Relaxed structures from a DFT study of these cases:
- an O vacancy with added H near the interface of SiO2 on Si(001) (model 2)
- an O vacancy near the interface of SiO2 on Si(001) (model 2)

They can include metastable forms and reference structures, such as a clean host or a free molecule. Learned potentials proposed many of the starting structures, and made any amorphous part.

A periodic cell (H7O83Si167, charge +1), relaxed in r2SCAN:
257
Lattice="12.1738 0 0 0 12.1738 0 0.0833 -0.0539 29.9199" pbc="T T T"
H 12.123 8.193 0.064
Si 9.069 6.951 0.21
Si 7.032 10.748 0.55
Si 4.1 5.246 0.667
O 7.852 7.938 0.66
Si 0.932 0.414 0.817
O 8.6 5.58 0.933
H 3.518 1.229 1.131
Si 10.056 3.014 1.097
O 3.849 6.796 1.058
Si 11.162 7.761 1.095
O 2.041 11.426 1.139
Si 4.904 1.757 1.226
Si 0.019 4.098 1.225
Si 10.909 11.649 1.265
Si 7.315 8.84 1.942
O 2.979 9.103 1.886
Si 6.144 0.054 2.219
Si 8.729 4.596 2.237
Si 1.129 2.337 2.303
Si 4.733 3.76 2.371
Si 3.532 7.652 2.413
Si 9.916 1.155 2.486
Si 12.05 6.072 2.466
Si 10.988 9.659 2.469
Si 2.507 10.568 2.452
Si 6.732 4.279 3.537
Si 5.58 8.003 3.505
Si 7.924 0.667 3.639
Si 9.026 9.192 3.624
Si 4.346 11.501 3.616
Si 2.952 3.011 3.683
Si 1.788 6.683 3.709
Si 10.268 5.465 3.825
Si 0.63 10.229 3.829
Si 11.642 1.817 3.879
Si 6.121 6.132 4.899
Si 3.671 1.169 4.978
Si 7.302 2.484 4.993
Si 9.632 7.356 5.049
Si 4.929 9.717 5.016
Si 8.484 10.999 5.019
Si 2.384 4.845 5.055
Si 0.041 12.111 5.134
Si 10.965 3.661 5.161
Si 1.212 8.438 5.171
Si 4.283 5.489 6.312
Si 1.887 0.571 6.422
Si 5.48 1.837 6.351
Si 9.104 3.041 6.429
Si 7.847 6.713 6.407
Si 11.491 7.897 6.438
Si 3.092 9.105 6.405
Si 6.695 10.366 6.404
Si 10.326 11.547 6.408
Si 0.609 4.278 6.489
Si 6.087 0.018 7.738
Si 4.872 3.666 7.716
Si 3.671 7.285 7.745
Si 9.728 1.2 7.767
Si 1.241 2.405 7.775
Si 8.49 4.882 7.766
Si 12.134 6.098 7.82
Si 7.272 8.543 7.771
Si 10.925 9.737 7.789
Si 2.474 10.93 7.781
Si 7.908 0.589 9.115
Si 11.573 1.788 9.123
Si 3.059 3.045 9.118
Si 6.676 4.259 9.125
Si 1.826 6.726 9.119
Si 5.454 7.937 9.132
Si 9.095 9.134 9.137
Si 0.607 10.346 9.12
Si 4.286 11.585 9.125
Si 10.307 5.474 9.156
Si 3.657 1.212 10.499
Si 7.269 2.395 10.464
Si 10.93 3.612 10.464
Si 2.439 4.886 10.452
Si 6.084 6.116 10.466
Si 9.713 7.327 10.498
Si 1.218 8.546 10.504
Si 4.871 9.778 10.501
Si 8.515 10.96 10.51
Si 12.177 12.146 10.523
Si 9.097 2.967 11.805
Si 0.594 4.27 11.776
Si 4.268 5.498 11.815
Si 7.885 6.744 11.847
Si 1.847 0.571 11.879
Si 5.468 1.806 11.879
Si 11.537 7.957 11.853
Si 3.038 9.202 11.859
Si 6.689 10.39 11.874
Si 10.347 11.524 11.897
Si 1.242 2.462 13.12
Si 8.453 4.824 13.069
Si 12.119 6.086 13.123
Si 3.688 7.356 13.132
Si 9.686 1.167 13.233
Si 4.896 3.68 13.185
Si 7.346 8.605 13.235
Si 6.019 -0.017 13.297
Si 10.978 9.733 13.337
Si 2.416 10.942 13.353
Si 11.598 1.835 14.438
Si 10.23 5.431 14.405
Si 1.798 6.782 14.367
Si 3.061 3.071 14.487
Si 5.508 7.962 14.52
Si 7.849 0.559 14.65
Si 6.733 4.262 14.558
Si 9.142 9.159 14.715
Si 0.6 10.344 14.793
Si 4.237 11.503 14.762
Si 2.516 5.019 15.674
Si 10.957 3.652 15.753
Si 6.353 6.204 15.824
Si 3.638 1.312 15.937
Si 9.406 7.083 15.854
Si 12.144 0.176 15.991
Si 7.369 2.473 15.966
Si 1.147 8.336 16.026
Si 4.848 9.568 16.121
Si 8.486 10.979 16.146
O 7.876 6.641 16.446
Si 0.458 4.855 16.865
Si 4.207 6.032 17.035
Si 11.547 7.038 17.086
Si 10.11 0.259 17.213
Si 9.409 2.588 17.206
Si 1.722 1.119 17.301
Si 5.484 1.961 17.253
Si 3.214 8.222 17.32
Si 6.761 9.926 17.52
O 5.07 3.233 18.177
O 5.926 0.8 18.293
Si 1.342 3.303 18.309
H 2.089 0.211 18.412
Si 4.152 4.436 18.736
O 11.366 7.434 18.672
O 9.481 3.314 18.754
O 10.443 9.937 18.756
O 3.021 8.521 18.93
Si 6.004 11.53 19.003
O 2.661 3.816 19.113
H 11.378 3.433 19.163
Si 7.301 8.372 19.341
Si 10.634 11.478 19.253
O 8.883 7.933 19.416
Si 10.407 8.477 19.448
O 6.333 7.048 19.477
O 0.059 3.213 19.61
O 4.545 11.182 19.62
O 12.155 11.708 19.81
O 4.833 4.926 20.114
Si 8.953 3.084 20.293
O 7.021 11.6 20.267
O 8.033 1.779 20.352
Si 2.976 8.288 20.535
O 9.648 11.83 20.501
Si 5.428 6.333 20.643
H 7.021 9.152 20.566
O 2.432 -0.025 20.782
Si 8.207 0.268 20.939
O 8.234 4.366 20.947
O 11.079 8.705 20.895
O 4.159 7.276 21.003
O 1.493 7.797 20.958
Si 3.715 11.179 21.001
Si 0.858 12.122 21.109
O 10.284 2.752 21.18
Si 11.874 2.813 21.262
O 3.206 9.684 21.3
O 0.448 1.455 21.551
Si 0.066 7.931 21.716
O 6.363 5.935 21.911
O 11.659 6.431 21.864
O 0.191 3.947 22.242
O 4.625 11.653 22.236
Si 7.362 4.715 22.298
O 0.622 11.132 22.326
H 8.117 0.248 22.399
O 6.613 3.343 22.732
Si 12.021 5.348 22.989
O 0.181 8.711 23.132
O 8.294 5.166 23.542
Si 12.232 10.271 23.559
O 4.97 1.543 23.737
O 1.165 5.845 23.741
Si 4.621 -0.026 23.775
O 10.704 10.751 23.788
Si 6.12 2.6 24.093
O 10.839 5.246 24.052
O 3.153 11.889 24.4
Si 9.432 4.75 24.628
O 9.555 3.139 24.741
O 5.72 11.388 24.662
O 7.335 1.812 24.831
O 8.212 10.624 24.769
O 0.961 10.532 24.879
O 3.262 5.221 24.988
O 5.643 6.333 24.956
O 6.328 8.866 24.96
Si 9.728 11.077 25.04
O 5.505 3.728 25.056
Si 1.685 5.417 25.203
O 9.673 0.517 25.259
Si 6.741 10.372 25.369
Si 8.831 1.887 25.464
Si 4.764 5.081 25.491
Si 2.395 10.983 25.5
O 0.997 3.985 25.585
Si 6.052 7.587 25.89
O 3.298 9.7 25.891
O 9.181 5.444 26.066
O 1.32 6.619 26.224
O 10.315 10.15 26.222
O 2.934 2.499 26.543
O 7.378 7.242 26.746
O 0.468 1.565 26.805
Si 1.39 2.923 26.759
O 4.842 7.889 26.919
O 2.172 11.777 26.886
O 8.75 2.225 27.036
O 6.7 10.518 26.998
O 4.74 5.138 27.105
H 3.626 2.618 27.203
Si 8.275 6.014 27.287
Si 3.734 8.991 27.293
O 12.033 8.501 27.5
Si 1.106 7.433 27.613
Si 11.14 9.871 27.574
Si 0.91 0.241 27.667
O 7.308 4.8 27.771
O 12.016 11.214 27.829
O 2.435 8.302 27.96
O 5.436 2.904 28.086
O 1.133 3.71 28.13
Si 5.771 4.497 28.157
O 5.521 0.284 28.265
O 4.435 10.046 28.314
Si 5.85 10.858 28.368
O 9.284 0.151 28.5
O 9.163 6.579 28.522
Si 8.871 1.717 28.552
O 0.919 6.283 28.753
O 10.018 9.79 28.765
Si 5.865 1.663 29.053
O 1.267 0.752 29.165
O 7.457 1.814 29.321
Si 1.307 4.785 29.304
O 9.876 2.651 29.405
O 5.483 5.126 29.608
Si 9.397 11.092 29.589
O 2.879 4.708 29.75

A periodic cell (H7O83Si167, charge +1), relaxed in r2SCAN:
257
Lattice="12.1738 0 0 0 12.1738 0 0.0833 -0.0539 29.9199" pbc="T T T"
H 12.118 8.186 0.058
Si 9.063 6.954 0.211
Si 7.025 10.751 0.543
Si 4.098 5.25 0.671
O 7.847 7.941 0.661
Si 0.931 0.412 0.812
O 8.594 5.582 0.933
H 3.518 1.234 1.127
Si 10.052 3.014 1.089
O 3.851 6.802 1.059
Si 11.159 7.76 1.091
O 2.04 11.427 1.14
Si 4.904 1.762 1.223
Si 0.015 4.1 1.221
Si 10.906 11.649 1.256
Si 7.31 8.846 1.939
O 2.978 9.105 1.887
Si 6.142 0.058 2.214
Si 8.726 4.595 2.233
Si 1.127 2.338 2.296
Si 4.731 3.762 2.372
Si 3.531 7.655 2.414
Si 9.915 1.155 2.479
Si 12.047 6.073 2.463
Si 10.987 9.661 2.464
Si 2.506 10.57 2.453
Si 6.731 4.279 3.536
Si 5.579 8.005 3.505
Si 7.924 0.668 3.635
Si 9.025 9.195 3.619
Si 4.347 11.502 3.614
Si 2.949 3.01 3.679
Si 1.786 6.683 3.705
Si 10.265 5.465 3.821
Si 0.628 10.23 3.826
Si 11.64 1.818 3.873
Si 6.121 6.133 4.897
Si 3.67 1.169 4.975
Si 7.302 2.484 4.99
Si 2.383 4.845 5.05
Si 9.63 7.358 5.043
Si 4.93 9.72 5.014
Si 8.484 11.001 5.016
Si 0.04 12.113 5.129
Si 10.964 3.661 5.156
Si 1.212 8.438 5.167
Si 5.479 1.836 6.349
Si 4.281 5.487 6.307
Si 1.887 0.57 6.417
Si 9.104 3.043 6.425
Si 7.847 6.714 6.404
Si 11.49 7.898 6.431
Si 3.093 9.104 6.4
Si 6.696 10.368 6.402
Si 10.326 11.549 6.403
Si 0.608 4.278 6.484
Si 6.086 0.018 7.738
Si 4.873 3.666 7.713
Si 3.67 7.283 7.74
Si 9.729 1.203 7.762
Si 1.242 2.406 7.769
Si 8.492 4.884 7.763
Si 12.133 6.099 7.813
Si 7.273 8.544 7.768
Si 10.928 9.739 7.782
Si 2.475 10.929 7.776
Si 7.91 0.592 9.11
Si 11.577 1.788 9.117
Si 3.059 3.044 9.113
Si 6.677 4.26 9.121
Si 1.824 6.727 9.114
Si 5.454 7.933 9.126
Si 9.1 9.136 9.13
Si 0.611 10.345 9.115
Si 4.284 11.58 9.124
Si 10.31 5.475 9.152
Si 2.436 4.886 10.445
Si 3.654 1.211 10.495
Si 7.271 2.398 10.461
Si 10.936 3.612 10.457
Si 6.088 6.116 10.465
Si 9.72 7.331 10.491
Si 1.217 8.545 10.503
Si 4.867 9.767 10.496
Si 8.521 10.964 10.501
Si 12.182 12.145 10.515
Si 9.105 2.966 11.797
Si 0.597 4.267 11.775
Si 4.264 5.501 11.805
Si 7.896 6.747 11.842
Si 1.845 0.571 11.88
Si 5.467 1.805 11.87
Si 11.538 7.958 11.855
Si 3.034 9.197 11.864
Si 6.691 10.384 11.852
Si 10.356 11.524 11.889
Si 1.237 2.46 13.127
Si 8.478 4.829 13.059
Si 12.122 6.085 13.121
Si 3.685 7.348 13.139
Si 9.7 1.166 13.223
Si 4.886 3.683 13.17
Si 7.361 8.614 13.224
Si 10.977 9.736 13.338
Si 6.018 12.145 13.27
Si 2.412 10.941 13.355
Si 10.249 5.425 14.417
Si 1.794 6.767 14.38
Si 11.595 1.843 14.456
Si 3.062 3.067 14.489
Si 6.736 4.266 14.514
Si 5.519 7.981 14.502
Si 7.853 0.533 14.605
Si 9.145 9.165 14.725
Si 4.244 11.505 14.748
Si 0.592 10.348 14.798
Si 2.485 4.992 15.699
Si 10.957 3.653 15.79
Si 6.381 6.214 15.774
Si 3.649 1.307 15.935
Si 7.383 2.458 15.869
Si 9.423 7.084 15.856
Si 12.134 0.178 16.005
Si 1.136 8.331 16.025
Si 4.856 9.583 16.114
Si 8.483 10.993 16.151
O 7.884 6.643 16.43
Si 4.218 6.092 16.937
Si 0.46 4.823 16.958
Si 11.554 7.023 17.11
Si 10.094 0.28 17.231
Si 5.533 1.968 17.189
Si 9.348 2.605 17.189
Si 1.743 1.095 17.303
Si 3.206 8.256 17.304
Si 6.743 9.971 17.539
O 5.154 3.28 18.097
O 5.994 0.859 18.276
H 2.096 0.167 18.402
Si 1.239 3.2 18.412
Si 4.339 4.547 18.614
O 9.14 3.354 18.659
O 11.384 7.449 18.685
O 10.471 9.947 18.78
O 3.028 8.513 18.921
Si 5.98 11.598 19.015
O 2.789 3.849 19.123
Si 7.321 8.424 19.346
Si 10.617 11.495 19.272
O 8.89 7.949 19.389
O 6.333 7.114 19.493
Si 10.418 8.484 19.462
O 4.483 11.354 19.599
O 12.13 11.754 19.829
O 0.545 2.994 19.854
H 2.739 3.797 20.093
O 4.87 4.983 20.069
Si 8.929 3.112 20.249
O 6.978 11.639 20.29
O 8.033 1.797 20.472
Si 2.976 8.329 20.534
O 9.607 11.808 20.507
H 7.078 9.2 20.58
Si 5.445 6.393 20.659
O 2.361 0.056 20.854
O 10.352 2.813 20.947
O 11.06 8.665 20.926
Si 8.187 0.268 20.983
O 8.237 4.378 20.982
O 4.149 7.3 21.014
O 1.501 7.847 20.982
Si 3.671 11.273 20.993
Si 11.919 2.747 21.246
O 3.233 9.745 21.243
Si 0.78 12.105 21.187
Si 0.06 7.89 21.733
O 0.212 1.314 21.8
O 11.717 6.362 21.814
O 6.358 5.957 21.92
O 4.602 11.718 22.224
O 0.134 3.855 22.327
Si 7.353 4.723 22.312
O 0.635 10.949 22.273
H 8.099 0.172 22.441
O 6.557 3.373 22.736
Si 12.01 5.296 22.982
O 0.123 8.615 23.185
O 8.259 5.165 23.577
Si 12.218 10.194 23.561
O 1.161 5.8 23.729
Si 4.607 -0.008 23.777
O 4.95 1.564 23.777
O 10.707 10.733 23.781
O 10.812 5.303 24.04
Si 6.113 2.618 24.108
O 3.141 11.881 24.395
Si 9.43 4.762 24.633
O 5.717 11.391 24.637
O 9.575 3.15 24.735
O 7.348 1.83 24.809
O 8.208 10.627 24.77
O 0.961 10.489 24.865
O 3.252 5.195 24.994
O 5.615 6.345 24.957
O 6.321 8.871 24.956
Si 9.729 11.077 25.028
O 5.518 3.737 25.094
O 9.677 0.519 25.237
Si 1.673 5.401 25.2
Si 8.845 1.894 25.445
Si 6.733 10.379 25.359
Si 4.755 5.087 25.505
Si 2.385 10.965 25.488
O 0.979 3.979 25.603
Si 6.047 7.594 25.889
O 3.304 9.694 25.884
O 9.188 5.437 26.081
O 1.314 6.618 26.208
O 10.313 10.156 26.217
O 2.921 2.472 26.543
O 7.379 7.24 26.73
O 0.454 1.556 26.81
Si 1.381 2.91 26.765
O 4.852 7.899 26.933
O 2.153 11.76 26.872
O 8.756 2.222 27.021
O 6.681 10.53 26.988
O 4.726 5.155 27.119
H 3.621 2.62 27.188
Si 8.272 6.016 27.287
Si 3.73 8.993 27.292
O 12.025 8.496 27.493
Si 1.101 7.429 27.599
Si 11.132 9.866 27.57
Si 0.902 0.23 27.664
O 7.299 4.806 27.773
O 12.007 11.206 27.838
O 2.429 8.298 27.949
O 5.423 2.913 28.085
O 1.141 3.692 28.143
Si 5.763 4.505 28.162
O 5.506 0.292 28.262
O 4.419 10.055 28.315
Si 5.835 10.866 28.361
O 9.28 0.15 28.493
Si 8.869 1.717 28.538
O 9.154 6.586 28.524
O 0.915 6.276 28.738
O 10.007 9.784 28.759
Si 5.858 1.67 29.046
O 1.272 0.742 29.16
O 7.452 1.818 29.303
Si 1.306 4.783 29.301
O 9.871 2.649 29.398
O 5.483 5.128 29.616
Si 9.391 11.091 29.581
O 2.876 4.716 29.756

A periodic cell (H7O83Si167, charge +1), relaxed in HSE06:
257
Lattice="12.1738 0 0 0 12.1738 0 0.0833 -0.0539 29.9199" pbc="T T T"
H 12.083 8.163 0.075
Si 9.033 6.941 0.236
Si 7.021 10.743 0.554
Si 4.088 5.247 0.688
O 7.822 7.925 0.694
Si 0.92 0.404 0.833
O 8.579 5.572 0.964
Si 10.035 3.007 1.112
O 3.865 6.795 1.092
Si 11.128 7.748 1.114
H 3.509 1.223 1.18
Si 4.897 1.75 1.248
Si 12.167 4.096 1.242
O 2.031 11.427 1.172
Si 10.9 11.639 1.285
O 2.968 9.099 1.911
Si 7.295 8.845 1.96
Si 6.14 0.046 2.228
Si 1.112 2.335 2.306
Si 8.716 4.587 2.26
Si 4.725 3.755 2.385
Si 3.523 7.651 2.435
Si 9.906 1.147 2.499
Si 12.026 6.067 2.484
Si 10.975 9.649 2.486
Si 2.498 10.563 2.473
Si 5.569 8.007 3.524
Si 7.914 0.662 3.649
Si 6.72 4.272 3.554
Si 9.011 9.192 3.635
Si 4.342 11.496 3.624
Si 2.938 3.005 3.684
Si 1.772 6.677 3.715
Si 10.252 5.459 3.842
Si 0.617 10.221 3.841
Si 11.631 1.815 3.884
Si 6.111 6.13 4.907
Si 3.66 1.165 4.977
Si 7.29 2.478 5.001
Si 4.919 9.717 5.027
Si 8.472 10.998 5.027
Si 2.371 4.837 5.053
Si 9.616 7.355 5.054
Si 0.028 12.107 5.133
Si 10.955 3.655 5.167
Si 1.2 8.429 5.177
Si 4.269 5.482 6.308
Si 1.876 0.567 6.415
Si 5.466 1.832 6.352
Si 9.094 3.036 6.431
Si 7.835 6.71 6.413
Si 11.477 7.893 6.436
Si 3.081 9.098 6.404
Si 6.684 10.364 6.409
Si 10.315 11.545 6.406
Si 0.599 4.274 6.489
Si 6.073 0.015 7.737
Si 4.859 3.662 7.713
Si 3.658 7.276 7.739
Si 9.721 1.198 7.764
Si 1.232 2.4 7.766
Si 8.481 4.877 7.763
Si 12.121 6.095 7.814
Si 7.259 8.54 7.771
Si 10.914 9.736 7.78
Si 2.459 10.924 7.769
Si 7.9 0.584 9.103
Si 11.568 1.785 9.114
Si 3.045 3.04 9.11
Si 6.666 4.252 9.115
Si 10.299 5.468 9.148
Si 1.811 6.725 9.11
Si 5.44 7.927 9.122
Si 9.087 9.134 9.128
Si 0.595 10.345 9.106
Si 4.266 11.579 9.111
Si 7.257 2.386 10.447
Si 2.42 4.885 10.438
Si 3.637 1.203 10.485
Si 10.926 3.609 10.453
Si 6.074 6.106 10.454
Si 9.705 7.326 10.48
Si 1.2 8.548 10.488
Si 4.846 9.768 10.476
Si 8.512 10.962 10.497
Si 12.177 12.143 10.507
Si 5.455 1.787 11.849
Si 9.093 2.948 11.778
Si 0.585 4.267 11.773
Si 4.252 5.49 11.791
Si 7.884 6.734 11.826
Si 11.522 7.956 11.838
Si 3.013 9.21 11.84
Si 6.667 10.389 11.828
Si 1.833 0.573 11.878
Si 10.352 11.531 11.879
Si 8.445 4.802 13.035
Si 1.229 2.465 13.124
Si 4.868 3.657 13.14
Si 12.104 6.093 13.112
Si 3.657 7.355 13.089
Si 9.699 1.169 13.219
Si 7.314 8.605 13.185
Si 10.975 9.736 13.315
Si 2.414 10.946 13.349
Si 6.006 12.137 13.262
Si 10.233 5.372 14.385
Si 1.795 6.757 14.35
Si 11.587 1.863 14.456
Si 3.062 3.05 14.479
Si 6.705 4.231 14.488
Si 5.469 7.976 14.462
Si 7.85 0.534 14.583
Si 9.093 9.24 14.66
Si 0.58 10.377 14.781
Si 4.244 11.511 14.757
Si 9.185 7.078 15.584
Si 2.511 4.999 15.657
Si 6.243 6.172 15.714
Si 10.949 3.664 15.825
Si 7.383 2.44 15.855
Si 12.149 0.202 15.997
Si 3.645 1.31 15.951
Si 1.26 8.382 15.975
Si 4.887 9.577 16.102
Si 8.467 11.014 16.147
O 7.773 6.65 16.309
H 10.429 7.112 16.674
Si 0.557 4.707 16.959
Si 4.201 6.035 16.98
Si 10.109 0.266 17.206
Si 5.545 1.977 17.197
Si 9.34 2.583 17.194
Si 11.998 6.968 17.232
Si 1.747 1.083 17.323
Si 3.28 8.23 17.302
Si 6.766 9.965 17.536
O 5.282 3.324 18.063
H 2.102 0.055 18.328
O 5.987 0.836 18.256
Si 1.422 3.188 18.513
O 9.13 3.301 18.667
Si 4.294 4.447 18.666
O 11.544 7.429 18.71
O 10.598 9.92 18.727
O 3.014 8.484 18.903
O 2.871 3.745 19.006
Si 5.977 11.589 19.012
Si 10.65 11.471 19.24
O 9.006 7.911 19.251
Si 7.438 8.411 19.316
Si 10.517 8.469 19.425
O 6.412 7.15 19.502
O 4.488 11.329 19.592
O 0.508 3.035 19.825
O 12.131 11.794 19.824
O 4.951 4.989 20.029
Si 8.949 3.068 20.266
O 6.964 11.621 20.29
O 9.588 11.717 20.438
O 8.066 1.747 20.497
Si 3.002 8.3 20.521
Si 5.498 6.384 20.626
H 7.32 9.209 20.551
O 2.368 0.022 20.833
O 10.372 2.774 20.948
O 11.099 8.652 20.905
Si 8.205 0.209 20.97
O 8.26 4.337 20.992
O 4.202 7.3 20.971
O 1.532 7.82 20.993
Si 3.674 11.25 20.985
Si 11.947 2.769 21.232
O 3.246 9.72 21.222
Si 0.792 12.128 21.179
Si 0.092 7.887 21.741
O 0.269 1.346 21.79
O 11.719 6.376 21.844
O 6.406 5.961 21.898
O 4.589 11.689 22.228
O 0.1 3.865 22.341
Si 7.368 4.711 22.306
O 0.608 10.98 22.266
H 8.153 0.078 22.424
O 6.555 3.377 22.737
Si 12.001 5.299 23.002
O 0.145 8.64 23.173
O 8.267 5.144 23.58
Si 12.22 10.214 23.556
Si 4.618 -0.023 23.774
O 4.974 1.542 23.763
O 1.147 5.795 23.758
O 10.706 10.727 23.8
Si 6.109 2.619 24.099
O 10.806 5.314 24.064
O 3.163 11.883 24.42
O 5.73 11.369 24.624
Si 9.427 4.764 24.651
O 7.35 1.855 24.816
O 9.584 3.156 24.779
O 8.213 10.607 24.798
O 0.97 10.511 24.851
O 3.233 5.203 25.029
O 5.603 6.335 24.964
O 6.325 8.856 24.977
Si 9.729 11.075 25.043
O 5.482 3.725 25.078
O 9.66 0.516 25.238
Si 1.655 5.4 25.225
Si 6.732 10.366 25.369
Si 8.841 1.896 25.46
Si 4.741 5.078 25.505
Si 2.383 10.977 25.497
O 0.968 3.981 25.64
Si 6.029 7.579 25.901
O 3.283 9.701 25.91
O 9.165 5.444 26.094
O 1.289 6.615 26.231
O 10.32 10.17 26.239
O 2.895 2.454 26.579
Si 1.364 2.91 26.797
O 7.346 7.22 26.761
O 0.434 1.562 26.852
O 4.825 7.889 26.928
O 2.132 11.77 26.876
O 8.747 2.196 27.04
O 6.661 10.533 26.995
O 4.734 5.137 27.119
H 3.603 2.625 27.205
Si 8.252 6.005 27.307
Si 3.715 8.985 27.303
O 12.017 8.499 27.52
Si 1.086 7.427 27.617
Si 11.128 9.87 27.592
Si 0.893 0.23 27.686
O 7.291 4.789 27.798
O 12.006 11.203 27.869
O 2.417 8.289 27.962
O 5.406 2.9 28.11
O 1.137 3.693 28.175
Si 5.754 4.489 28.172
O 5.477 0.275 28.292
O 4.418 10.029 28.333
Si 5.822 10.854 28.372
O 9.281 0.149 28.534
Si 8.853 1.708 28.56
O 9.123 6.576 28.551
O 0.899 6.279 28.76
O 10.003 9.787 28.778
Si 5.838 1.654 29.063
O 1.265 0.728 29.185
O 7.43 1.791 29.313
Si 1.286 4.79 29.326
O 9.836 2.651 29.427
O 5.457 5.115 29.621
Si 9.389 11.086 29.607
O 2.846 4.729 29.805
